Relaxed structures from a DFT study of B on C's site at the 90° Shockley partial in C (Fd-3m)

They can include metastable forms and reference structures, such as a clean host or a free molecule. Learned potentials proposed many of the starting structures, and made any amorphous part.

The defect in the dipole's cell (BC575, charge +1), relaxed in r2SCAN:
576
Lattice="12.3639 -12.4029 0.0097 13.8274 12.4029 -0.0127 0 0 10.0687" pbc="T T T"
C 12.916 -10.57 0.012
C 14.33 -10.036 0.015
C 9.896 -8.531 0.008
C 14.273 -8.492 0.012
C 11.353 -7.998 0.01
C 15.698 -7.959 0.01
C 6.914 -6.461 0.012
C 11.334 -6.443 0.009
C 15.688 -6.433 0.01
C 8.389 -5.928 0.004
C 12.796 -5.926 0.011
C 17.13 -5.926 0.004
C 12.818 -4.381 0.011
C 17.151 -4.406 0.012
C 14.287 -3.872 0.011
C 18.598 -3.922 0.023
C 5.4 -3.846 0.004
C 9.896 -3.843 0.007
C 18.644 -2.393 0.042
C 22.836 -2.44 -0.001
C 9.96 -2.289 0.011
C 14.356 -2.33 0.012
C 2.36 -1.813 0.013
C 11.48 -1.79 0.011
C 15.829 -1.829 0.011
C 2.194 -0.247 0.03
C 11.63 -0.245 0.022
C 0.703 0.264 0.011
C 4.978 0.318 0.046
C 13.117 0.261 0.011
C 13.254 1.806 0.011
C 17.671 1.767 0.003
C 4.831 1.894 0.007
C 8.997 1.928 0.02
C 14.742 2.316 0.01
C 19.216 2.275 0.047
C 10.431 2.375 0.009
C 19.244 3.838 0.029
C 10.486 3.899 0.006
C 14.814 3.862 0.007
C 11.934 4.392 0.005
C 16.296 4.372 0.009
C 20.742 4.352 0.007
C 7.639 5.947 -0.002
C 11.957 5.922 0.002
C 16.316 5.927 0.004
C 9.081 6.432 0.01
C 13.401 6.438 0.001
C 17.785 6.449 0.005
C 9.08 7.939 0.022
C 13.386 7.978 -0.003
C 17.766 8.013 -0.001
C 10.508 8.45 -0.005
C 14.822 8.505 -0.003
C 14.758 10.051 -0.005
C 20.081 -1.937 0.121
C 8.776 0.446 0.176
C 20.383 -0.46 0.443
C 7.273 0.458 0.844
C 21.883 -0.455 1.076
C 6.945 1.944 1.14
C 7.661 -3.813 1.235
C 7.674 -2.232 1.205
C 24.723 0.243 1.236
C 5.48 4.459 1.232
C 12.594 10.028 1.247
C 14.003 10.566 1.249
C 13.849 12.133 1.244
C 10.734 -10.592 1.26
C 12.165 -10.054 1.267
C 12.1 -8.507 1.268
C 16.422 -8.469 1.262
C 9.138 -8.031 1.267
C 13.539 -7.983 1.269
C 9.124 -6.452 1.264
C 13.522 -6.44 1.269
C 17.841 -6.438 1.257
C 19.285 -5.957 1.267
C 6.176 -5.935 1.271
C 10.599 -5.928 1.268
C 14.969 -5.924 1.268
C 19.293 -4.457 1.279
C 10.617 -4.367 1.269
C 14.993 -4.39 1.27
C 6.168 -4.345 1.26
C 20.726 -3.975 1.312
C 12.103 -3.861 1.271
C 16.445 -3.892 1.27
C 20.724 -2.483 1.347
C 16.506 -2.355 1.272
C 3.129 -2.319 1.274
C 12.172 -2.315 1.273
C 22.118 -1.952 1.252
C 17.955 -1.877 1.282
C 4.589 -1.759 1.282
C 13.664 -1.807 1.271
C 9.265 -1.74 1.252
C 13.793 -0.263 1.268
C 18.082 -0.316 1.264
C 4.434 -0.198 1.343
C 9.517 -0.191 1.315
C 15.285 0.246 1.262
C 2.889 0.294 1.302
C 10.975 0.281 1.288
C 19.887 1.706 1.336
C 11.102 1.83 1.273
C 15.441 1.791 1.268
C 2.708 1.856 1.267
C 21.515 2.212 1.263
C 12.566 2.328 1.27
C 16.963 2.29 1.273
C 4.097 2.405 1.259
C 8.326 2.474 1.25
C 17.022 3.847 1.27
C 21.482 3.816 1.258
C 12.636 3.869 1.265
C 8.346 3.959 1.259
C 9.785 4.422 1.263
C 14.101 4.38 1.265
C 18.517 4.356 1.282
C 9.801 5.932 1.267
C 14.125 5.924 1.261
C 18.527 5.933 1.269
C 11.239 6.434 1.261
C 15.584 6.444 1.261
C 11.228 7.958 1.259
C 15.566 7.996 1.257
C 12.651 8.488 1.254
C 17.02 8.53 1.258
C 19.537 0.155 1.491
C 7.37 -0.158 2.318
C 22.494 0.195 2.424
C 6.204 2.471 2.436
C 12.918 -10.569 2.526
C 14.331 -10.034 2.532
C 9.899 -8.53 2.523
C 14.272 -8.494 2.528
C 11.354 -7.997 2.525
C 15.698 -7.967 2.525
C 6.915 -6.463 2.527
C 11.335 -6.443 2.526
C 15.685 -6.441 2.526
C 8.389 -5.925 2.521
C 12.796 -5.927 2.527
C 17.123 -5.938 2.521
C 12.819 -4.381 2.528
C 17.138 -4.427 2.528
C 8.395 -4.339 2.512
C 18.577 -3.962 2.531
C 14.286 -3.873 2.528
C 5.432 -3.816 2.524
C 9.891 -3.837 2.528
C 18.597 -2.477 2.544
C 22.83 -2.411 2.517
C 9.944 -2.278 2.534
C 14.355 -2.331 2.529
C 5.39 -2.218 2.515
C 2.351 -1.815 2.526
C 11.473 -1.786 2.537
C 15.819 -1.832 2.528
C 7.021 -1.698 2.452
C 15.943 -0.282 2.52
C 24.035 -0.298 2.47
C 2.186 -0.246 2.534
C 17.399 0.193 2.5
C 0.705 0.265 2.515
C 13.119 0.262 2.54
C 17.652 1.746 2.549
C 13.256 1.806 2.53
C 22.329 1.758 2.491
C 4.805 1.943 2.526
C 8.966 1.877 2.519
C 14.745 2.315 2.528
C 23.789 2.318 2.503
C 10.416 2.351 2.527
C 10.478 3.888 2.523
C 14.816 3.861 2.525
C 6.2 3.967 2.473
C 20.749 4.348 2.524
C 11.93 4.385 2.522
C 16.3 4.371 2.526
C 7.631 4.453 2.51
C 11.954 5.918 2.519
C 16.319 5.93 2.521
C 7.639 5.952 2.521
C 9.084 6.431 2.529
C 13.4 6.436 2.518
C 17.793 6.457 2.522
C 9.082 7.935 2.541
C 13.384 7.978 2.513
C 17.777 8.03 2.516
C 10.504 8.461 2.518
C 14.82 8.504 2.513
C 14.754 10.05 2.509
C 11.853 10.542 2.499
C 19.978 -1.949 2.644
C 11.623 -0.244 2.553
C 8.823 0.317 2.556
C 19.242 2.239 2.586
C 19.256 3.821 2.554
C 5.027 0.447 2.697
C 19.646 -0.461 2.946
C 6.519 0.454 3.377
C 18.147 -0.446 3.632
C 21.953 -0.323 3.716
C 24.734 0.244 3.742
C 6.847 1.933 3.671
C 10.734 -10.591 3.775
C 12.165 -10.054 3.783
C 12.1 -8.507 3.785
C 16.42 -8.463 3.789
C 9.153 -8.011 3.784
C 13.539 -7.983 3.787
C 9.133 -6.444 3.781
C 13.521 -6.441 3.787
C 17.843 -6.438 3.777
C 19.285 -5.95 3.789
C 6.176 -5.938 3.786
C 10.603 -5.923 3.784
C 14.967 -5.927 3.786
C 10.621 -4.366 3.785
C 14.99 -4.396 3.787
C 19.294 -4.447 3.797
C 6.169 -4.349 3.78
C 20.73 -3.965 3.812
C 12.106 -3.86 3.787
C 16.438 -3.902 3.787
C 7.657 -3.815 3.771
C 20.723 -2.461 3.84
C 16.493 -2.377 3.789
C 3.119 -2.328 3.779
C 12.178 -2.315 3.79
C 7.666 -2.23 3.753
C 17.926 -1.93 3.777
C 22.098 -1.901 3.765
C 4.557 -1.76 3.778
C 13.669 -1.807 3.789
C 9.226 -1.741 3.812
C 13.805 -0.262 3.794
C 4.285 -0.191 3.839
C 15.292 0.245 3.785
C 2.837 0.288 3.803
C 10.927 0.287 3.823
C 11.093 1.83 3.792
C 15.442 1.791 3.789
C 2.703 1.86 3.785
C 12.565 2.326 3.787
C 16.959 2.291 3.788
C 21.579 2.291 3.785
C 4.097 2.42 3.786
C 8.29 2.393 3.76
C 17.023 3.846 3.786
C 21.52 3.848 3.778
C 8.328 3.922 3.768
C 12.636 3.868 3.782
C 9.776 4.403 3.779
C 14.102 4.378 3.781
C 18.52 4.354 3.794
C 5.482 4.455 3.753
C 9.796 5.92 3.782
C 14.125 5.923 3.777
C 18.528 5.932 3.783
C 11.238 6.427 3.775
C 15.584 6.442 3.777
C 11.229 7.952 3.77
C 15.564 7.993 3.772
C 12.652 8.487 3.768
C 17.015 8.527 3.772
C 12.596 10.031 3.76
C 14.007 10.567 3.764
C 13.857 12.136 3.753
C 9.371 -0.195 3.861
C 20.125 1.727 3.853
C 20.507 0.174 3.967
C 6.427 -0.177 4.831
C 12.917 -10.569 5.047
C 14.331 -10.036 5.05
C 9.905 -8.525 5.044
C 14.273 -8.492 5.047
C 11.357 -7.994 5.045
C 15.698 -7.959 5.045
C 6.917 -6.461 5.046
C 11.337 -6.441 5.045
C 15.688 -6.433 5.044
C 8.392 -5.927 5.038
C 12.797 -5.925 5.046
C 17.13 -5.927 5.039
C 12.82 -4.379 5.047
C 17.15 -4.407 5.046
C 8.4 -4.349 5.029
C 14.289 -3.871 5.047
C 5.401 -3.846 5.038
C 9.897 -3.843 5.042
C 22.837 -2.431 5.016
C 5.342 -2.29 5.028
C 9.961 -2.288 5.046
C 14.36 -2.327 5.048
C 2.36 -1.813 5.047
C 11.481 -1.79 5.047
C 15.835 -1.83 5.043
C 6.796 -1.723 4.963
C 16.004 -0.288 5.019
C 24.092 -0.293 4.999
C 17.56 0.2 4.986
C 22.649 0.187 4.958
C 0.703 0.265 5.044
C 13.122 0.26 5.047
C 17.698 1.745 5.022
C 13.256 1.805 5.046
C 22.364 1.759 5.032
C 4.83 1.894 5.041
C 14.745 2.314 5.044
C 23.801 2.327 5.033
C 10.431 2.375 5.044
C 6.205 2.451 4.969
C 19.263 3.821 5.049
C 10.486 3.898 5.04
C 14.816 3.86 5.041
C 6.196 3.957 5.002
C 7.63 4.443 5.025
C 11.934 4.392 5.039
C 16.299 4.368 5.041
C 20.752 4.352 5.038
C 7.639 5.947 5.033
C 11.957 5.921 5.035
C 16.317 5.925 5.037
C 9.083 6.429 5.041
C 13.402 6.438 5.034
C 17.786 6.449 5.038
C 9.083 7.934 5.048
C 13.386 7.979 5.029
C 17.766 8.013 5.032
C 10.509 8.452 5.021
C 14.823 8.506 5.03
C 14.758 10.052 5.027
C 11.862 10.537 5.012
C 18.597 -3.924 5.056
C 18.639 -2.395 5.063
C 20.085 -1.943 5.131
C 2.193 -0.246 5.064
C 11.633 -0.245 5.058
C 4.978 0.318 5.08
C 8.997 1.928 5.054
C 19.257 2.235 5.067
C 8.776 0.446 5.211
C 20.421 -0.461 5.385
C 7.272 0.458 5.878
C 21.918 -0.463 6.091
C 7.674 -2.232 6.239
C 6.945 1.944 6.174
C 10.739 -10.591 6.299
C 12.168 -10.053 6.305
C 12.101 -8.506 6.304
C 16.423 -8.468 6.297
C 9.141 -8.029 6.303
C 13.54 -7.981 6.305
C 9.125 -6.451 6.3
C 13.524 -6.439 6.304
C 17.843 -6.436 6.292
C 19.285 -5.954 6.302
C 6.176 -5.935 6.304
C 10.6 -5.927 6.303
C 14.972 -5.922 6.303
C 19.296 -4.452 6.312
C 10.618 -4.366 6.304
C 14.996 -4.387 6.305
C 6.169 -4.345 6.294
C 20.733 -3.984 6.332
C 12.105 -3.86 6.306
C 16.451 -3.887 6.305
C 7.662 -3.813 6.269
C 3.13 -2.319 6.307
C 12.175 -2.314 6.308
C 16.516 -2.349 6.305
C 22.135 -1.961 6.27
C 17.972 -1.867 6.313
C 4.589 -1.759 6.317
C 13.669 -1.806 6.306
C 9.265 -1.74 6.287
C 13.807 -0.263 6.303
C 18.127 -0.319 6.295
C 9.517 -0.191 6.349
C 15.314 0.246 6.29
C 24.737 0.243 6.269
C 2.889 0.294 6.336
C 10.975 0.281 6.322
C 11.103 1.83 6.307
C 15.453 1.788 6.298
C 2.709 1.857 6.302
C 21.524 2.217 6.298
C 12.567 2.328 6.304
C 16.976 2.284 6.298
C 4.098 2.405 6.294
C 8.326 2.474 6.285
C 17.028 3.843 6.297
C 21.487 3.819 6.294
C 12.637 3.869 6.299
C 8.346 3.959 6.294
C 9.785 4.422 6.297
C 14.102 4.379 6.298
C 18.521 4.354 6.305
C 5.48 4.461 6.267
C 9.802 5.931 6.3
C 14.126 5.924 6.294
C 18.529 5.932 6.296
C 11.24 6.432 6.292
C 15.585 6.443 6.294
C 11.231 7.955 6.286
C 15.566 7.996 6.291
C 12.654 8.486 6.285
C 17.02 8.53 6.291
C 12.598 10.026 6.275
C 14.007 10.565 6.283
C 13.856 12.133 6.284
C 20.743 -2.501 6.351
C 4.434 -0.198 6.377
C 19.608 0.161 6.45
C 19.909 1.711 6.363
C 7.37 -0.158 7.353
C 22.471 0.182 7.449
C 8.394 -4.339 7.547
C 22.845 -2.435 7.535
C 5.39 -2.218 7.549
C 7.021 -1.698 7.486
C 24.065 -0.314 7.51
C 22.31 1.746 7.535
C 23.783 2.311 7.542
C 6.204 2.471 7.471
C 6.201 3.967 7.508
C 7.631 4.454 7.544
C 13.385 7.976 7.546
C 17.777 8.03 7.549
C 10.51 8.451 7.547
C 14.821 8.503 7.547
C 14.755 10.049 7.543
C 11.865 10.533 7.53
C 12.92 -10.569 7.563
C 14.333 -10.034 7.567
C 9.894 -8.534 7.56
C 14.274 -8.492 7.563
C 11.353 -7.999 7.561
C 15.7 -7.965 7.56
C 6.914 -6.462 7.561
C 11.334 -6.444 7.561
C 15.689 -6.437 7.561
C 8.388 -5.925 7.555
C 12.797 -5.926 7.562
C 17.129 -5.931 7.556
C 12.82 -4.38 7.563
C 17.147 -4.414 7.563
C 14.29 -3.871 7.563
C 18.591 -3.94 7.569
C 5.432 -3.816 7.558
C 9.891 -3.837 7.562
C 18.619 -2.436 7.576
C 9.944 -2.278 7.568
C 14.36 -2.329 7.563
C 20.05 -1.956 7.632
C 2.352 -1.816 7.561
C 11.474 -1.786 7.57
C 15.834 -1.826 7.563
C 15.963 -0.282 7.56
C 2.188 -0.246 7.57
C 11.625 -0.244 7.585
C 17.465 0.215 7.553
C 0.709 0.264 7.551
C 8.823 0.317 7.59
C 13.123 0.262 7.571
C 13.258 1.806 7.562
C 17.665 1.765 7.579
C 4.806 1.943 7.56
C 8.966 1.877 7.553
C 14.748 2.314 7.559
C 19.223 2.271 7.607
C 10.416 2.352 7.561
C 19.247 3.834 7.574
C 10.478 3.888 7.557
C 14.817 3.861 7.556
C 11.93 4.386 7.556
C 16.301 4.37 7.556
C 20.745 4.35 7.556
C 11.955 5.918 7.553
C 16.319 5.93 7.553
C 7.64 5.954 7.555
C 9.084 6.431 7.563
C 13.4 6.435 7.551
C 17.793 6.456 7.554
C 9.086 7.934 7.572
C 19.952 -0.497 7.749
C 5.027 0.447 7.731
C 6.519 0.454 8.411
C 22.075 -0.44 8.716
C 6.848 1.933 8.706
C 10.729 -10.595 8.811
C 12.163 -10.056 8.818
C 12.098 -8.509 8.82
C 16.421 -8.462 8.823
C 9.144 -8.018 8.819
C 13.539 -7.983 8.821
C 9.129 -6.447 8.816
C 13.522 -6.441 8.821
C 17.845 -6.435 8.811
C 6.174 -5.937 8.82
C 10.601 -5.926 8.819
C 14.97 -5.925 8.82
C 19.288 -5.946 8.822
C 10.619 -4.367 8.819
C 14.993 -4.392 8.822
C 19.297 -4.44 8.833
C 6.168 -4.349 8.814
C 20.736 -3.961 8.85
C 12.106 -3.861 8.821
C 16.446 -3.895 8.822
C 7.657 -3.814 8.805
C 16.501 -2.368 8.825
C 3.119 -2.329 8.814
C 12.177 -2.316 8.823
C 7.666 -2.229 8.787
C 17.959 -1.894 8.83
C 22.135 -1.928 8.795
C 4.557 -1.761 8.813
C 13.67 -1.806 8.821
C 9.226 -1.741 8.846
C 18.05 -0.408 8.783
C 13.803 -0.261 8.824
C 15.292 0.248 8.817
C 24.732 0.24 8.779
C 2.839 0.288 8.839
C 11.093 1.83 8.825
C 15.44 1.794 8.821
C 2.704 1.86 8.819
C 12.565 2.326 8.82
C 16.953 2.301 8.823
C 21.538 2.27 8.819
C 4.098 2.421 8.821
C 8.29 2.393 8.795
C 21.503 3.84 8.813
C 8.329 3.922 8.803
C 12.636 3.869 8.816
C 17.018 3.853 8.82
C 9.776 4.404 8.814
C 14.102 4.378 8.815
C 18.513 4.363 8.828
C 5.484 4.457 8.787
C 9.796 5.922 8.817
C 14.125 5.923 8.811
C 18.525 5.935 8.816
C 11.238 6.426 8.811
C 15.584 6.441 8.811
C 11.23 7.95 8.806
C 15.564 7.993 8.807
C 12.653 8.484 8.804
C 17.016 8.525 8.807
C 12.598 10.025 8.796
C 14.009 10.564 8.8
C 13.862 12.133 8.791
C 20.732 -2.459 8.878
C 4.286 -0.191 8.874
C 9.371 -0.195 8.895
C 10.926 0.288 8.856
C 20.005 1.783 8.878
B 20.126 0.238 9.053
C 6.427 -0.177 9.865
C 6.796 -1.723 9.997
C 24.085 -0.307 10.028
C 22.587 0.177 9.981
C 6.205 2.451 10.003
C 6.197 3.957 10.036
C 8.399 -4.349 10.063
C 5.342 -2.29 10.062
C 15.964 -0.287 10.065
C 17.51 0.218 10.054
C 22.331 1.747 10.053
C 23.787 2.318 10.062
C 7.63 4.444 10.058
C 11.862 10.534 10.051
